Relaxed structures from a DFT study of interstitial O at the coincidence interface of NiAl(110) with Si-terminated 3C-SiC(111)

They can include metastable forms and reference structures, such as a clean host or a free molecule. Learned potentials proposed many of the starting structures, and made any amorphous part.

A slab (Al60C56Ni60OSi56, net moment 2.9 μB), relaxed in r2SCAN with the first 48 atoms held:
233
Lattice="0 8.0993 0 -14.3177 0 0 0 0 33.24" pbc="T T F"
Si -14.271 0.016 14.029
Si -2.995 0.574 14.04
Si -0.983 2.911 14
Si -4.018 3.498 13.998
Si -13.252 5.197 14.044
Si -1.98 5.768 14.022
Si -5.034 6.35 14.031
Si -8.126 6.944 14.022
Si -6.059 1.154 14.105
Si -9.154 1.729 14.142
Si -12.248 2.318 14.051
Si -7.07 4.089 14.058
Si -10.185 4.643 14.057
Si -11.228 7.547 14.056
C -2.678 2.324 14.635
C -5.705 2.917 14.592
C -0.622 4.632 14.622
C -3.672 5.217 14.618
C -12.92 6.954 14.571
C -1.64 7.537 14.625
C -4.682 0.003 14.721
C -10.888 1.192 14.744
C -13.958 1.771 14.692
C -8.787 3.513 14.713
C -11.867 4.051 14.686
C -6.752 5.821 14.674
C -9.829 6.373 14.699
C -7.776 0.564 14.789
Al -10.721 2.905 16.445
Ni -0.546 0.825 16.458
Ni -3.714 1.017 16.47
Al -13.605 2.851 16.503
Al -2.242 3.004 16.506
Al -5.167 3.062 16.527
Ni -9.293 4.966 16.465
Al -13.447 6.874 16.506
Al -2.092 6.977 16.52
Al -7.948 3.015 16.563
Ni -12.108 4.766 16.646
Ni -0.666 4.854 16.634
Ni -3.642 5.084 16.633
Ni -6.503 5.178 16.638
Al -10.624 6.894 16.598
Al -7.863 7.052 16.592
Al -5.022 7.127 16.579
Ni -11.882 0.852 16.651
Ni -6.678 0.978 16.685
Ni -9.283 0.918 16.761
O -0.033 7.969 4.797
Si -14.295 8.065 6.341
Si -6.128 1.143 6.489
Si -9.182 1.706 6.502
Si -12.252 2.259 6.482
Si -0.962 2.831 6.463
Si -4.082 3.449 6.479
Si -7.145 4.019 6.502
Si -10.176 4.608 6.503
Si -2.031 5.761 6.464
Si -5.096 6.312 6.479
Si -8.15 6.921 6.496
Si -11.212 7.492 6.496
Si -3.024 0.532 6.806
Si -13.261 5.199 6.809
C -7.807 0.562 7.113
C -10.878 1.134 7.112
C -13.943 1.686 7.093
C -2.691 2.291 7.055
C -5.767 2.874 7.106
C -8.836 3.446 7.126
C -11.898 4.028 7.078
C -0.645 4.604 7.05
C -3.718 5.18 7.095
C -6.787 5.764 7.104
C -9.844 6.347 7.114
C -12.92 6.936 7.105
C -1.664 7.486 7.104
C -4.741 8.077 7.062
Si -7.806 0.57 9.016
Si -10.869 1.14 9.011
Si -13.939 1.71 8.984
Si -2.692 2.294 9.017
Si -5.768 2.88 9.014
Si -8.823 3.456 9.027
Si -11.886 4.032 9.036
Si -0.639 4.609 9.012
Si -3.722 5.192 8.996
Si -6.784 5.768 9.007
Si -9.841 6.354 9.017
Si -12.905 6.935 9.026
Si -1.664 7.494 9.023
Si -4.742 8.08 9.026
C -12.569 0.574 9.626
C -1.325 1.145 9.608
C -4.397 1.725 9.617
C -7.46 2.305 9.649
C -10.524 2.88 9.642
C -13.593 3.453 9.61
C -2.342 4.042 9.585
C -5.415 4.623 9.617
C -8.478 5.202 9.633
C -11.54 5.779 9.634
C -0.292 6.353 9.617
C -3.37 6.93 9.617
C -6.437 7.513 9.619
C -9.501 8.098 9.638
Si -9.499 0.007 11.542
Si -12.572 0.576 11.53
Si -1.326 1.154 11.511
Si -4.394 1.731 11.532
Si -13.592 3.468 11.517
Si -2.338 4.052 11.501
Si -5.408 4.628 11.52
Si -8.471 5.2 11.534
Si -11.54 5.78 11.54
Si -0.29 6.361 11.528
Si -3.362 6.939 11.522
Si -6.425 7.523 11.531
Si -7.452 2.309 11.563
Si -10.519 2.887 11.559
C -14.276 0.018 12.122
C -3.024 0.584 12.129
C -12.23 2.317 12.149
C -0.978 2.897 12.103
C -4.031 3.479 12.095
C -7.105 4.06 12.146
C -13.238 5.201 12.123
C -1.99 5.791 12.107
C -5.061 6.375 12.129
C -8.13 6.953 12.139
C -6.09 1.15 12.17
C -9.154 1.737 12.203
C -10.168 4.631 12.154
C -11.193 7.532 12.152
Al -2.141 0.928 18.432
Ni -0.65 6.975 18.448
Al -13.555 0.882 18.5
Al -5.041 0.973 18.535
Ni -0.726 2.917 18.511
Ni -6.506 3.005 18.518
Ni -3.638 2.978 18.469
Al -2.143 4.975 18.548
Ni -12.104 6.946 18.512
Ni -3.558 7.024 18.526
Ni -12.135 2.877 18.551
Ni -9.331 2.937 18.551
Al -13.568 4.925 18.568
Al -10.701 4.937 18.573
Al -7.904 4.996 18.582
Al -5.037 5.018 18.58
Ni -9.277 7.008 18.613
Ni -6.455 7.058 18.612
Al -10.705 0.899 18.68
Al -7.894 0.951 18.7
Ni -3.56 0.917 20.499
Ni -0.716 0.935 20.487
Al -2.154 2.941 20.543
Al -2.122 7.006 20.545
Ni -12.184 0.936 20.605
Ni -6.42 0.908 20.624
Al -13.606 2.939 20.568
Al -10.737 2.95 20.614
Al -5.011 2.95 20.567
Al -7.873 2.959 20.613
Ni -12.17 4.965 20.579
Ni -9.307 4.978 20.59
Ni -6.437 4.983 20.588
Ni -3.565 4.972 20.578
Ni -0.712 4.969 20.572
Al -13.594 6.997 20.557
Al -10.743 6.989 20.621
Al -7.868 6.996 20.646
Al -4.986 7.006 20.595
Ni -9.306 0.92 20.697
Al -13.625 0.923 22.587
Al -10.76 0.925 22.642
Al -7.849 0.924 22.648
Al -4.974 0.924 22.596
Al -2.139 0.923 22.557
Ni -12.187 2.95 22.638
Ni -9.305 2.936 22.646
Ni -6.418 2.939 22.627
Ni -3.561 2.954 22.607
Ni -0.719 2.954 22.617
Al -13.602 4.976 22.599
Al -10.741 4.974 22.614
Al -7.868 4.97 22.617
Al -4.998 4.969 22.604
Al -2.138 4.973 22.595
Ni -12.19 7.009 22.631
Ni -3.557 6.99 22.625
Ni -0.718 6.992 22.605
Ni -9.308 7.009 22.662
Ni -6.415 6.994 22.655
Ni -12.193 0.925 24.629
Ni -9.305 0.922 24.64
Ni -6.412 0.92 24.633
Ni -3.555 0.923 24.604
Ni -0.723 0.925 24.602
Al -13.611 2.948 24.645
Al -4.993 2.95 24.637
Al -2.144 2.948 24.634
Al -7.86 2.95 24.648
Ni -12.179 4.967 24.62
Ni -9.305 4.974 24.618
Ni -6.425 4.98 24.62
Ni -3.563 4.976 24.619
Ni -0.716 4.967 24.619
Al -13.61 6.995 24.639
Al -2.135 6.997 24.636
Al -10.742 2.949 24.653
Al -10.749 6.995 24.654
Al -7.864 6.996 24.661
Al -4.988 6.998 24.651
Ni -12.178 2.944 26.559
Ni -9.3 2.944 26.555
Ni -6.425 2.949 26.553
Ni -0.721 2.949 26.556
Ni -3.569 2.951 26.552
Ni -12.182 6.997 26.559
Ni -9.308 7.001 26.561
Ni -6.424 7.002 26.564
Ni -3.559 6.997 26.559
Ni -0.714 6.995 26.556
Al -13.612 0.923 26.747
Al -10.744 0.924 26.745
Al -7.862 0.924 26.744
Al -4.989 0.925 26.745
Al -2.141 0.924 26.742
Al -13.601 4.971 26.743
Al -10.737 4.971 26.741
Al -7.868 4.973 26.739
Al -5 4.974 26.741
Al -2.141 4.972 26.742

A slab (Al60C56Ni60OSi56, net moment 1.9 μB), relaxed in r2SCAN with the first 48 atoms held:
233
Lattice="0 8.0993 0 -14.3177 0 0 0 0 33.24" pbc="T T F"
Si -14.271 0.016 14.029
Si -2.995 0.574 14.04
Si -0.983 2.911 14
Si -4.018 3.498 13.998
Si -13.252 5.197 14.044
Si -1.98 5.768 14.022
Si -5.034 6.35 14.031
Si -8.126 6.944 14.022
Si -6.059 1.154 14.105
Si -9.154 1.729 14.142
Si -12.248 2.318 14.051
Si -7.07 4.089 14.058
Si -10.185 4.643 14.057
Si -11.228 7.547 14.056
C -2.678 2.324 14.635
C -5.705 2.917 14.592
C -0.622 4.632 14.622
C -3.672 5.217 14.618
C -12.92 6.954 14.571
C -1.64 7.537 14.625
C -4.682 0.003 14.721
C -10.888 1.192 14.744
C -13.958 1.771 14.692
C -8.787 3.513 14.713
C -11.867 4.051 14.686
C -6.752 5.821 14.674
C -9.829 6.373 14.699
C -7.776 0.564 14.789
Al -10.721 2.905 16.445
Ni -0.546 0.825 16.458
Ni -3.714 1.017 16.47
Al -13.605 2.851 16.503
Al -2.242 3.004 16.506
Al -5.167 3.062 16.527
Ni -9.293 4.966 16.465
Al -13.447 6.874 16.506
Al -2.092 6.977 16.52
Al -7.948 3.015 16.563
Ni -12.108 4.766 16.646
Ni -0.666 4.854 16.634
Ni -3.642 5.084 16.633
Ni -6.503 5.178 16.638
Al -10.624 6.894 16.598
Al -7.863 7.052 16.592
Al -5.022 7.127 16.579
Ni -11.882 0.852 16.651
Ni -6.678 0.978 16.685
Ni -9.283 0.918 16.761
Si -3.041 0.544 6.503
Si -6.114 1.131 6.514
Si -9.178 1.706 6.527
Si -12.237 2.282 6.518
Si -0.994 2.859 6.505
Si -4.072 3.437 6.508
Si -7.138 4.016 6.524
Si -10.189 4.599 6.529
Si -13.256 5.172 6.512
Si -2.015 5.748 6.5
Si -5.09 6.333 6.505
Si -8.151 6.918 6.52
Si -11.214 7.49 6.52
Si -14.284 8.065 6.506
C -7.808 0.56 7.126
C -10.873 1.133 7.127
C -13.941 1.711 7.104
C -2.697 2.289 7.098
C -5.767 2.871 7.121
C -8.83 3.446 7.137
C -11.888 4.025 7.122
C -0.642 4.604 7.099
C -3.718 5.184 7.096
C -6.787 5.763 7.113
C -9.846 6.345 7.125
C -12.914 6.918 7.111
C -1.669 7.493 7.096
C -4.743 8.077 7.102
Si -7.803 0.567 9.029
Si -10.869 1.142 9.028
Si -13.94 1.717 9.008
Si -2.695 2.296 9.002
Si -5.763 2.876 9.024
Si -8.824 3.453 9.039
Si -11.887 4.032 9.025
Si -0.64 4.612 9.001
Si -3.713 5.192 9.001
Si -6.781 5.771 9.016
Si -9.844 6.352 9.028
Si -12.912 6.925 9.014
Si -1.666 7.501 9.001
Si -4.737 8.083 9.007
C -12.57 0.569 9.635
C -1.327 1.146 9.613
C -4.396 1.723 9.628
C -13.591 3.458 9.622
C -2.342 4.042 9.605
C -5.413 4.623 9.626
C -8.478 5.201 9.643
C -11.542 5.779 9.639
C -0.294 6.355 9.62
C -3.368 6.934 9.616
C -6.435 7.513 9.634
C -7.459 2.304 9.662
C -10.523 2.88 9.66
C -9.501 8.096 9.651
Si -9.499 0.006 11.548
Si -12.573 0.575 11.53
Si -1.327 1.154 11.507
Si -4.392 1.73 11.529
Si -13.593 3.471 11.516
Si -2.34 4.053 11.497
Si -5.405 4.628 11.521
Si -8.472 5.2 11.537
Si -11.544 5.78 11.538
Si -0.29 6.361 11.52
Si -3.358 6.942 11.515
Si -6.424 7.523 11.53
Si -7.451 2.308 11.568
Si -10.519 2.886 11.562
C -14.276 0.018 12.13
C -3.024 0.584 12.138
C -0.978 2.897 12.112
C -4.033 3.479 12.106
C -13.238 5.202 12.133
C -1.99 5.793 12.117
C -5.059 6.376 12.136
C -8.129 6.953 12.148
C -6.089 1.149 12.181
C -9.153 1.736 12.216
C -12.23 2.316 12.159
C -7.105 4.06 12.155
C -10.169 4.632 12.163
C -11.192 7.531 12.16
Al -2.142 0.924 18.433
Al -13.553 0.877 18.499
Al -5.04 0.969 18.537
Ni -0.726 2.91 18.511
Ni -6.505 3.001 18.52
Ni -3.637 2.974 18.471
Al -2.141 4.97 18.549
Ni -12.106 6.939 18.514
Ni -3.557 7.021 18.53
Ni -0.652 6.972 18.453
Ni -12.137 2.874 18.554
Ni -9.332 2.934 18.553
Al -13.572 4.92 18.569
Al -10.703 4.932 18.572
Al -7.903 4.99 18.579
Al -5.036 5.012 18.579
Ni -9.278 7 18.612
Ni -6.453 7.053 18.613
Al -10.707 0.894 18.68
Al -7.895 0.946 18.699
Ni -3.559 0.905 20.506
Ni -0.716 0.914 20.481
Al -2.154 2.929 20.543
Ni -12.185 0.923 20.611
Ni -6.422 0.9 20.625
Al -13.606 2.927 20.568
Al -10.737 2.937 20.615
Al -7.874 2.948 20.616
Al -5.012 2.939 20.568
Ni -12.172 4.954 20.575
Ni -9.307 4.967 20.585
Ni -6.438 4.973 20.583
Ni -3.564 4.963 20.575
Ni -0.712 4.951 20.585
Al -13.595 6.984 20.562
Al -10.745 6.979 20.621
Al -7.869 6.986 20.641
Al -4.985 6.997 20.596
Al -2.122 6.993 20.55
Ni -9.307 0.911 20.698
Al -13.626 0.913 22.59
Al -10.767 0.906 22.65
Al -4.97 0.906 22.604
Al -2.139 0.913 22.56
Ni -12.19 2.933 22.637
Ni -9.309 2.915 22.649
Ni -6.416 2.917 22.629
Ni -3.559 2.939 22.605
Ni -0.719 2.956 22.61
Al -7.869 4.949 22.614
Al -13.603 4.967 22.607
Al -10.738 4.957 22.605
Al -5.003 4.951 22.595
Al -2.138 4.964 22.603
Ni -12.195 6.993 22.636
Ni -6.421 6.978 22.645
Ni -3.554 6.975 22.628
Ni -0.718 6.987 22.618
Al -7.85 0.906 22.653
Ni -9.305 6.994 22.652
Ni -9.314 0.895 24.648
Ni -6.404 0.894 24.64
Ni -3.534 0.887 24.639
Ni -0.726 0.928 24.585
Al -13.611 2.936 24.637
Al -10.744 2.917 24.649
Al -7.861 2.92 24.646
Al -4.993 2.917 24.633
Al -2.147 2.937 24.626
Ni -12.156 4.945 24.605
Ni -9.304 4.941 24.618
Ni -6.429 4.947 24.619
Ni -3.588 4.954 24.605
Al -10.732 6.972 24.633
Al -5.006 6.974 24.629
Ni -12.217 0.89 24.663
Ni -0.717 4.992 24.653
Al -13.609 6.979 24.657
Al -7.865 6.97 24.651
Al -2.138 6.981 24.652
Ni -0.724 3.004 26.512
Ni -12.114 6.953 26.53
Ni -3.627 6.956 26.529
Ni -12.165 2.898 26.56
Ni -9.301 2.902 26.554
Ni -6.425 2.908 26.552
Ni -3.583 2.904 26.552
Ni -0.716 6.833 26.6
Ni -9.297 6.962 26.555
Ni -6.436 6.963 26.558
Al -7.862 0.886 26.747
Al -13.549 4.915 26.73
Al -10.723 4.927 26.749
Al -7.869 4.933 26.737
Al -5.016 4.929 26.749
Al -2.197 4.919 26.731
Al -13.599 0.915 26.814
Al -10.735 0.883 26.769
Al -5 0.886 26.768
Al -2.155 0.915 26.813
O -0.717 0.337 27.73

A slab (Al60C56Ni60OSi56, net moment 2 μB), relaxed in r2SCAN with the first 48 atoms held:
233
Lattice="0 8.0993 0 -14.3177 0 0 0 0 33.24" pbc="T T F"
Si -14.271 0.016 14.029
Si -2.995 0.574 14.04
Si -0.983 2.911 14
Si -4.018 3.498 13.998
Si -13.252 5.197 14.044
Si -1.98 5.768 14.022
Si -5.034 6.35 14.031
Si -8.126 6.944 14.022
Si -6.059 1.154 14.105
Si -9.154 1.729 14.142
Si -12.248 2.318 14.051
Si -7.07 4.089 14.058
Si -10.185 4.643 14.057
Si -11.228 7.547 14.056
C -2.678 2.324 14.635
C -5.705 2.917 14.592
C -0.622 4.632 14.622
C -3.672 5.217 14.618
C -12.92 6.954 14.571
C -1.64 7.537 14.625
C -4.682 0.003 14.721
C -10.888 1.192 14.744
C -13.958 1.771 14.692
C -8.787 3.513 14.713
C -11.867 4.051 14.686
C -6.752 5.821 14.674
C -9.829 6.373 14.699
C -7.776 0.564 14.789
Al -10.721 2.905 16.445
Ni -0.546 0.825 16.458
Ni -3.714 1.017 16.47
Al -13.605 2.851 16.503
Al -2.242 3.004 16.506
Al -5.167 3.062 16.527
Ni -9.293 4.966 16.465
Al -13.447 6.874 16.506
Al -2.092 6.977 16.52
Al -7.948 3.015 16.563
Ni -12.108 4.766 16.646
Ni -0.666 4.854 16.634
Ni -3.642 5.084 16.633
Ni -6.503 5.178 16.638
Al -10.624 6.894 16.598
Al -7.863 7.052 16.592
Al -5.022 7.127 16.579
Ni -11.882 0.852 16.651
Ni -6.678 0.978 16.685
Ni -9.283 0.918 16.761
O -12.023 6.165 5.33
Si -3.036 0.56 6.499
Si -6.116 1.126 6.503
Si -9.185 1.658 6.476
Si -12.262 2.283 6.486
Si -0.961 2.89 6.464
Si -4.064 3.445 6.495
Si -7.134 3.996 6.511
Si -10.17 4.565 6.545
Si -13.054 5.36 6.521
Si -2.001 5.786 6.463
Si -5.089 6.336 6.487
Si -8.169 6.904 6.511
Si -11.373 7.275 6.535
Si -14.286 8.073 6.615
C -10.919 1.03 6.974
C -0.54 4.673 6.952
C -7.811 0.542 7.114
C -13.947 1.735 7.12
C -2.674 2.316 7.078
C -5.758 2.865 7.112
C -8.826 3.399 7.121
C -11.874 4.021 7.118
C -3.702 5.193 7.078
C -6.793 5.75 7.098
C -9.866 6.318 7.125
C -1.683 7.511 7.121
C -4.741 8.082 7.095
C -12.986 6.982 7.376
Si -7.803 0.559 9.015
Si -10.885 1.105 8.976
Si -13.941 1.73 9.021
Si -2.685 2.306 8.984
Si -5.757 2.874 9.015
Si -8.82 3.435 9.023
Si -11.884 4.03 9.025
Si -0.606 4.641 8.95
Si -3.707 5.198 8.982
Si -6.78 5.765 9.003
Si -9.849 6.339 9.031
Si -1.675 7.507 9.023
Si -4.738 8.085 9
Si -12.94 6.946 9.168
C -1.327 1.155 9.617
C -4.387 1.727 9.618
C -10.525 2.855 9.621
C -13.589 3.473 9.613
C -2.317 4.056 9.564
C -5.407 4.622 9.614
C -8.479 5.188 9.632
C -3.374 6.936 9.619
C -6.437 7.509 9.625
C -9.506 8.089 9.632
C -12.569 0.599 9.68
C -7.455 2.295 9.654
C -11.54 5.771 9.674
C -0.322 6.354 9.671
Si -9.502 0.005 11.539
Si -1.329 1.158 11.51
Si -4.388 1.731 11.522
Si -10.518 2.875 11.547
Si -13.595 3.48 11.515
Si -2.33 4.059 11.48
Si -5.402 4.628 11.513
Si -8.469 5.194 11.53
Si -0.308 6.357 11.548
Si -3.364 6.942 11.517
Si -6.426 7.521 11.524
Si -12.569 0.593 11.555
Si -7.448 2.305 11.562
Si -11.537 5.772 11.557
C -14.277 0.022 12.135
C -3.024 0.584 12.137
C -0.977 2.902 12.108
C -4.025 3.48 12.094
C -7.102 4.057 12.15
C -13.24 5.205 12.141
C -2.001 5.791 12.127
C -5.063 6.375 12.135
C -8.132 6.95 12.141
C -6.087 1.147 12.176
C -9.152 1.733 12.208
C -12.229 2.329 12.165
C -10.164 4.621 12.16
C -11.191 7.531 12.165
Al -2.141 0.926 18.433
Al -13.555 0.88 18.5
Al -5.041 0.971 18.535
Ni -0.726 2.915 18.514
Ni -6.505 3.004 18.519
Ni -3.637 2.975 18.472
Al -2.143 4.973 18.547
Ni -12.105 6.942 18.514
Ni -3.558 7.024 18.528
Ni -0.651 6.973 18.45
Ni -12.136 2.876 18.555
Ni -9.332 2.937 18.552
Al -13.569 4.923 18.568
Al -10.701 4.936 18.573
Al -7.903 4.994 18.581
Al -5.036 5.016 18.58
Ni -9.277 7.005 18.615
Ni -6.454 7.056 18.615
Al -10.706 0.897 18.679
Al -7.895 0.949 18.699
Ni -3.56 0.913 20.499
Ni -0.716 0.93 20.487
Al -2.154 2.937 20.545
Al -2.122 7.002 20.547
Ni -12.184 0.931 20.606
Ni -6.421 0.905 20.625
Al -13.606 2.935 20.57
Al -10.737 2.945 20.616
Al -5.012 2.946 20.569
Al -7.874 2.955 20.614
Ni -12.17 4.96 20.578
Ni -9.307 4.974 20.59
Ni -6.437 4.979 20.588
Ni -3.565 4.968 20.579
Ni -0.712 4.966 20.573
Al -13.594 6.993 20.558
Al -10.743 6.984 20.621
Al -7.868 6.992 20.647
Al -4.986 7.002 20.597
Ni -9.306 0.916 20.698
Al -13.626 0.917 22.588
Al -10.76 0.919 22.644
Al -7.85 0.917 22.649
Al -4.975 0.918 22.598
Al -2.139 0.917 22.558
Ni -12.187 2.943 22.64
Ni -9.305 2.93 22.647
Ni -6.419 2.932 22.627
Ni -3.561 2.948 22.608
Ni -0.719 2.948 22.619
Al -13.602 4.97 22.6
Al -10.741 4.968 22.615
Al -7.869 4.963 22.618
Al -4.999 4.962 22.605
Al -2.139 4.966 22.596
Ni -12.19 7.002 22.632
Ni -3.558 6.983 22.626
Ni -0.718 6.986 22.606
Ni -9.308 7.003 22.663
Ni -6.416 6.988 22.656
Ni -12.193 0.918 24.631
Ni -9.306 0.914 24.641
Ni -6.412 0.913 24.634
Ni -3.556 0.915 24.605
Ni -0.724 0.917 24.603
Al -13.611 2.94 24.646
Al -7.86 2.943 24.649
Al -4.994 2.942 24.638
Al -2.144 2.941 24.635
Ni -12.18 4.959 24.621
Ni -9.305 4.966 24.619
Ni -6.426 4.972 24.621
Ni -3.564 4.969 24.62
Ni -0.716 4.959 24.621
Al -13.61 6.988 24.64
Al -2.136 6.99 24.637
Al -10.742 2.942 24.654
Al -10.749 6.988 24.655
Al -7.864 6.989 24.662
Al -4.988 6.991 24.652
Ni -12.179 2.936 26.56
Ni -9.3 2.936 26.556
Ni -6.425 2.941 26.554
Ni -3.569 2.943 26.553
Ni -0.721 2.94 26.558
Ni -12.182 6.989 26.56
Ni -9.309 6.993 26.562
Ni -6.424 6.993 26.565
Ni -3.559 6.989 26.561
Ni -0.714 6.987 26.556
Al -13.613 0.915 26.748
Al -10.744 0.915 26.747
Al -7.862 0.916 26.745
Al -4.989 0.917 26.746
Al -2.141 0.916 26.743
Al -13.601 4.963 26.744
Al -10.737 4.963 26.742
Al -7.868 4.965 26.74
Al -5.001 4.965 26.742
Al -2.141 4.964 26.743

A slab (Al60C56Ni60OSi56, net moment 0.2 μB), relaxed in r2SCAN with the first 48 atoms held:
233
Lattice="0 8.0993 0 -14.3177 0 0 0 0 33.24" pbc="T T F"
Si -14.271 0.016 14.029
Si -2.995 0.574 14.04
Si -0.983 2.911 14
Si -4.018 3.498 13.998
Si -13.252 5.197 14.044
Si -1.98 5.768 14.022
Si -5.034 6.35 14.031
Si -8.126 6.944 14.022
Si -6.059 1.154 14.105
Si -9.154 1.729 14.142
Si -12.248 2.318 14.051
Si -7.07 4.089 14.058
Si -10.185 4.643 14.057
Si -11.228 7.547 14.056
C -2.678 2.324 14.635
C -5.705 2.917 14.592
C -0.622 4.632 14.622
C -3.672 5.217 14.618
C -12.92 6.954 14.571
C -1.64 7.537 14.625
C -4.682 0.003 14.721
C -10.888 1.192 14.744
C -13.958 1.771 14.692
C -8.787 3.513 14.713
C -11.867 4.051 14.686
C -6.752 5.821 14.674
C -9.829 6.373 14.699
C -7.776 0.564 14.789
Al -10.721 2.905 16.445
Ni -0.546 0.825 16.458
Ni -3.714 1.017 16.47
Al -13.605 2.851 16.503
Al -2.242 3.004 16.506
Al -5.167 3.062 16.527
Ni -9.293 4.966 16.465
Al -13.447 6.874 16.506
Al -2.092 6.977 16.52
Al -7.948 3.015 16.563
Ni -12.108 4.766 16.646
Ni -0.666 4.854 16.634
Ni -3.642 5.084 16.633
Ni -6.503 5.178 16.638
Al -10.624 6.894 16.598
Al -7.863 7.052 16.592
Al -5.022 7.127 16.579
Ni -11.882 0.852 16.651
Ni -6.678 0.978 16.685
Ni -9.283 0.918 16.761
O -10.643 2.265 5.343
Si -3.043 0.547 6.477
Si -6.146 1.16 6.459
Si -9.436 1.784 6.543
Si -11.956 2.258 6.534
Si -0.949 2.861 6.453
Si -4.061 3.442 6.485
Si -7.153 4.013 6.513
Si -13.243 5.149 6.518
Si -2.003 5.748 6.483
Si -5.099 6.336 6.485
Si -8.177 6.922 6.482
Si -14.256 8.045 6.468
Si -10.184 4.625 6.575
Si -11.216 7.495 6.635
C -7.908 0.622 6.975
C -13.817 1.719 6.955
C -2.668 2.291 7.065
C -5.767 2.882 7.104
C -8.85 3.451 7.145
C -11.864 4.017 7.141
C -0.633 4.597 7.091
C -3.715 5.192 7.079
C -6.803 5.773 7.095
C -12.917 6.892 7.129
C -1.659 7.502 7.076
C -4.768 8.093 7.068
C -9.841 6.351 7.158
C -10.888 1.044 7.398
Si -7.835 0.587 8.974
Si -13.898 1.718 8.953
Si -2.684 2.3 8.972
Si -5.76 2.882 9.006
Si -11.879 4.029 9.045
Si -0.639 4.608 8.992
Si -3.712 5.198 8.984
Si -6.785 5.776 8.998
Si -12.918 6.917 9.034
Si -1.662 7.504 8.979
Si -4.744 8.094 8.975
Si -8.827 3.455 9.051
Si -9.839 6.352 9.058
Si -10.876 1.109 9.188
C -1.301 1.154 9.568
C -4.39 1.729 9.607
C -7.459 2.304 9.644
C -13.586 3.453 9.61
C -2.342 4.042 9.592
C -5.414 4.631 9.612
C -8.474 5.199 9.649
C -0.301 6.35 9.62
C -3.37 6.944 9.596
C -6.453 7.531 9.588
C -12.594 0.554 9.683
C -10.519 2.881 9.704
C -11.539 5.776 9.653
C -9.479 8.081 9.704
Si -1.319 1.158 11.486
Si -4.388 1.732 11.514
Si -13.594 3.466 11.512
Si -2.342 4.053 11.488
Si -5.404 4.631 11.511
Si -8.466 5.198 11.543
Si -11.544 5.78 11.548
Si -0.297 6.358 11.52
Si -3.359 6.946 11.5
Si -6.428 7.53 11.509
Si -12.593 0.57 11.557
Si -7.448 2.305 11.561
Si -10.515 2.893 11.587
Si -9.482 8.097 11.577
C -14.288 0.014 12.139
C -3.019 0.588 12.123
C -0.979 2.897 12.105
C -4.033 3.48 12.1
C -13.241 5.2 12.13
C -1.995 5.792 12.112
C -5.062 6.382 12.122
C -6.086 1.15 12.171
C -9.147 1.736 12.225
C -12.233 2.316 12.166
C -7.102 4.057 12.15
C -10.166 4.638 12.173
C -8.118 6.947 12.157
C -11.192 7.531 12.167
Al -2.14 0.928 18.433
Al -13.555 0.882 18.5
Al -5.041 0.973 18.535
Ni -0.726 2.916 18.514
Ni -6.505 3.006 18.52
Ni -3.637 2.977 18.472
Al -2.143 4.975 18.547
Ni -12.104 6.944 18.514
Ni -3.558 7.025 18.528
Ni -0.651 6.975 18.45
Ni -12.136 2.878 18.555
Ni -9.331 2.939 18.552
Al -13.569 4.925 18.568
Al -10.701 4.937 18.573
Al -7.903 4.996 18.581
Al -5.036 5.018 18.58
Ni -9.277 7.006 18.615
Ni -6.454 7.057 18.616
Al -10.706 0.899 18.679
Al -7.895 0.951 18.699
Ni -3.56 0.917 20.499
Ni -0.715 0.935 20.488
Al -2.153 2.941 20.545
Al -2.122 7.006 20.547
Ni -12.183 0.935 20.606
Ni -6.421 0.909 20.624
Al -13.606 2.939 20.57
Al -10.736 2.949 20.616
Al -7.873 2.959 20.614
Al -5.011 2.95 20.569
Ni -12.17 4.964 20.578
Ni -9.307 4.978 20.59
Ni -6.437 4.983 20.588
Ni -3.565 4.972 20.579
Ni -0.712 4.97 20.573
Al -13.594 6.997 20.558
Al -10.743 6.988 20.622
Al -7.868 6.996 20.647
Al -4.986 7.006 20.597
Ni -9.306 0.92 20.698
Al -13.625 0.923 22.588
Al -10.76 0.925 22.644
Al -7.849 0.923 22.649
Al -4.974 0.924 22.597
Al -2.139 0.923 22.558
Ni -12.187 2.95 22.64
Ni -9.305 2.936 22.647
Ni -6.418 2.939 22.627
Ni -3.56 2.954 22.608
Ni -0.719 2.954 22.619
Al -13.602 4.976 22.6
Al -10.741 4.974 22.615
Al -7.868 4.969 22.618
Al -4.998 4.969 22.605
Al -2.138 4.973 22.596
Ni -12.189 7.009 22.632
Ni -3.557 6.99 22.626
Ni -0.717 6.992 22.605
Ni -9.308 7.009 22.664
Ni -6.415 6.994 22.657
Ni -12.193 0.925 24.631
Ni -9.305 0.921 24.642
Ni -6.412 0.92 24.634
Ni -3.555 0.923 24.605
Ni -0.723 0.925 24.603
Al -13.61 2.948 24.646
Al -4.993 2.95 24.638
Al -2.144 2.948 24.635
Al -7.86 2.95 24.649
Ni -12.179 4.967 24.621
Ni -9.305 4.974 24.619
Ni -6.425 4.979 24.621
Ni -3.563 4.976 24.621
Ni -0.715 4.967 24.621
Al -13.61 6.995 24.64
Al -2.135 6.997 24.637
Al -10.742 2.949 24.654
Al -10.749 6.995 24.656
Al -7.864 6.996 24.663
Al -4.987 6.998 24.652
Ni -12.178 2.944 26.561
Ni -9.299 2.944 26.556
Ni -6.424 2.949 26.554
Ni -0.721 2.949 26.558
Ni -3.569 2.951 26.553
Ni -12.181 6.997 26.56
Ni -9.308 7.001 26.562
Ni -6.423 7.001 26.565
Ni -3.558 6.997 26.561
Ni -0.714 6.995 26.556
Al -13.612 0.923 26.748
Al -10.744 0.923 26.747
Al -7.861 0.924 26.745
Al -4.989 0.925 26.746
Al -2.141 0.924 26.743
Al -13.601 4.971 26.744
Al -10.737 4.971 26.742
Al -7.868 4.973 26.741
Al -5 4.973 26.743
Al -2.141 4.972 26.743
